Relaxed structures from a DFT study of W on Ir's site in Ir (Fm-3m)

They can include metastable forms and reference structures, such as a clean host or a free molecule. Learned potentials proposed many of the starting structures, and made any amorphous part.

A periodic cell (Ir215W), relaxed in r2SCAN:
216
Lattice="0 11.5368 11.5368 11.5368 0 11.5368 11.5368 11.5368 0" pbc="T T T"
W 0 0 0
Ir 1.911 1.911 0
Ir 3.865 3.865 0
Ir 5.768 5.768 0
Ir 7.672 7.672 0
Ir 9.625 9.625 0
Ir 1.911 0 1.911
Ir 0 1.911 1.911
Ir 3.842 1.923 1.923
Ir 1.923 3.842 1.923
Ir 5.769 3.845 1.924
Ir 3.845 5.769 1.924
Ir 7.692 5.768 1.924
Ir 5.768 7.692 1.924
Ir 9.614 7.694 1.923
Ir 7.694 9.614 1.923
Ir 11.537 9.625 1.911
Ir 9.625 11.537 1.911
Ir 1.923 1.923 3.842
Ir 5.769 1.924 3.845
Ir 3.843 3.843 3.843
Ir 7.691 3.846 3.846
Ir 1.924 5.769 3.845
Ir 5.768 5.768 3.847
Ir 9.612 5.768 3.845
Ir 3.846 7.691 3.846
Ir 7.693 7.693 3.843
Ir 5.768 9.612 3.845
Ir 9.614 9.614 3.842
Ir 11.537 11.537 3.849
Ir 3.865 0 3.865
Ir 0 3.865 3.865
Ir 11.537 7.672 3.865
Ir 7.672 11.537 3.865
Ir 5.768 0 5.768
Ir 3.845 1.924 5.769
Ir 7.692 1.924 5.768
Ir 1.924 3.845 5.769
Ir 5.768 3.847 5.768
Ir 9.612 3.845 5.768
Ir 0 5.768 5.768
Ir 3.847 5.768 5.768
Ir 7.69 5.768 5.768
Ir 11.537 5.768 5.768
Ir 1.924 7.692 5.768
Ir 5.768 7.69 5.768
Ir 9.612 7.692 5.769
Ir 13.461 7.692 5.769
Ir 3.845 9.612 5.768
Ir 7.692 9.612 5.769
Ir 11.537 9.615 5.766
Ir 15.381 9.612 5.769
Ir 5.768 11.537 5.768
Ir 9.615 11.537 5.766
Ir 13.459 11.537 5.766
Ir 7.692 13.461 5.769
Ir 11.537 13.459 5.766
Ir 9.612 15.381 5.769
Ir 7.672 0 7.672
Ir 5.768 1.924 7.692
Ir 9.614 1.923 7.694
Ir 3.846 3.846 7.691
Ir 7.693 3.843 7.693
Ir 11.537 3.865 7.672
Ir 1.924 5.768 7.692
Ir 5.768 5.768 7.69
Ir 9.612 5.769 7.692
Ir 13.461 5.769 7.692
Ir 0 7.672 7.672
Ir 3.843 7.693 7.693
Ir 7.691 7.691 7.691
Ir 11.537 7.692 7.692
Ir 15.383 7.691 7.691
Ir 1.923 9.614 7.694
Ir 5.769 9.612 7.692
Ir 9.614 9.614 7.692
Ir 13.46 9.614 7.692
Ir 17.305 9.612 7.692
Ir 3.865 11.537 7.672
Ir 7.692 11.537 7.692
Ir 11.537 11.537 7.692
Ir 15.382 11.537 7.692
Ir 5.769 13.461 7.692
Ir 9.614 13.46 7.692
Ir 13.46 13.46 7.692
Ir 7.691 15.383 7.691
Ir 11.537 15.382 7.692
Ir 9.612 17.305 7.692
Ir 9.625 0 9.625
Ir 7.694 1.923 9.614
Ir 11.537 1.911 9.625
Ir 5.768 3.845 9.612
Ir 9.614 3.842 9.614
Ir 3.845 5.768 9.612
Ir 7.692 5.769 9.612
Ir 11.537 5.766 9.615
Ir 15.381 5.769 9.612
Ir 1.923 7.694 9.614
Ir 5.769 7.692 9.612
Ir 9.614 7.692 9.614
Ir 13.46 7.692 9.614
Ir 17.305 7.692 9.612
Ir 0 9.625 9.625
Ir 3.842 9.614 9.614
Ir 7.692 9.614 9.614
Ir 11.537 9.614 9.614
Ir 15.382 9.614 9.614
Ir 1.911 11.537 9.625
Ir 5.766 11.537 9.615
Ir 9.614 11.537 9.614
Ir 13.46 11.537 9.614
Ir 17.308 11.537 9.615
Ir 7.692 13.46 9.614
Ir 11.537 13.46 9.614
Ir 15.382 13.46 9.614
Ir 5.769 15.381 9.612
Ir 9.614 15.382 9.614
Ir 13.46 15.382 9.614
Ir 7.692 17.305 9.612
Ir 11.537 17.308 9.615
Ir 9.625 1.911 11.537
Ir 11.537 3.849 11.537
Ir 7.672 3.865 11.537
Ir 5.768 5.768 11.537
Ir 9.615 5.766 11.537
Ir 13.459 5.766 11.537
Ir 3.865 7.672 11.537
Ir 7.692 7.692 11.537
Ir 11.537 7.692 11.537
Ir 15.382 7.692 11.537
Ir 1.911 9.625 11.537
Ir 5.766 9.615 11.537
Ir 9.614 9.614 11.537
Ir 13.46 9.614 11.537
Ir 17.308 9.615 11.537
Ir 3.849 11.537 11.537
Ir 7.692 11.537 11.537
Ir 11.537 11.537 11.537
Ir 15.382 11.537 11.537
Ir 19.225 11.537 11.537
Ir 5.766 13.459 11.537
Ir 9.614 13.46 11.537
Ir 13.46 13.46 11.537
Ir 17.308 13.459 11.537
Ir 7.692 15.382 11.537
Ir 11.537 15.382 11.537
Ir 15.382 15.382 11.537
Ir 9.615 17.308 11.537
Ir 13.459 17.308 11.537
Ir 11.537 19.225 11.537
Ir 7.692 5.769 13.461
Ir 11.537 5.766 13.459
Ir 5.769 7.692 13.461
Ir 9.614 7.692 13.46
Ir 13.46 7.692 13.46
Ir 7.692 9.614 13.46
Ir 11.537 9.614 13.46
Ir 15.382 9.614 13.46
Ir 5.766 11.537 13.459
Ir 9.614 11.537 13.46
Ir 13.46 11.537 13.46
Ir 17.308 11.537 13.459
Ir 7.692 13.46 13.46
Ir 11.537 13.46 13.46
Ir 15.382 13.46 13.46
Ir 19.231 13.46 13.46
Ir 9.614 15.382 13.46
Ir 13.46 15.382 13.46
Ir 17.305 15.381 13.461
Ir 21.151 15.379 13.46
Ir 11.537 17.308 13.459
Ir 15.381 17.305 13.461
Ir 13.46 19.231 13.46
Ir 15.379 21.151 13.46
Ir 9.612 5.769 15.381
Ir 7.691 7.691 15.383
Ir 11.537 7.692 15.382
Ir 5.769 9.612 15.381
Ir 9.614 9.614 15.382
Ir 13.46 9.614 15.382
Ir 7.692 11.537 15.382
Ir 11.537 11.537 15.382
Ir 15.382 11.537 15.382
Ir 9.614 13.46 15.382
Ir 13.46 13.46 15.382
Ir 17.305 13.461 15.381
Ir 21.151 13.46 15.379
Ir 11.537 15.382 15.382
Ir 15.383 15.383 15.383
Ir 19.23 15.38 15.38
Ir 13.461 17.305 15.381
Ir 17.305 17.305 15.383
Ir 15.38 19.23 15.38
Ir 13.46 21.151 15.379
Ir 9.612 7.692 17.305
Ir 7.692 9.612 17.305
Ir 11.537 9.615 17.308
Ir 9.615 11.537 17.308
Ir 13.459 11.537 17.308
Ir 11.537 13.459 17.308
Ir 15.381 13.461 17.305
Ir 13.461 15.381 17.305
Ir 17.305 15.383 17.305
Ir 15.383 17.305 17.305
Ir 19.227 17.305 17.305
Ir 17.305 19.227 17.305
Ir 11.537 11.537 19.225
Ir 13.46 13.46 19.231
Ir 15.38 15.38 19.23
Ir 17.305 17.305 19.227
Ir 19.23 19.23 19.23
Ir 21.151 21.151 19.231
Ir 15.379 13.46 21.151
Ir 13.46 15.379 21.151
Ir 21.151 19.231 21.151
Ir 19.231 21.151 21.151
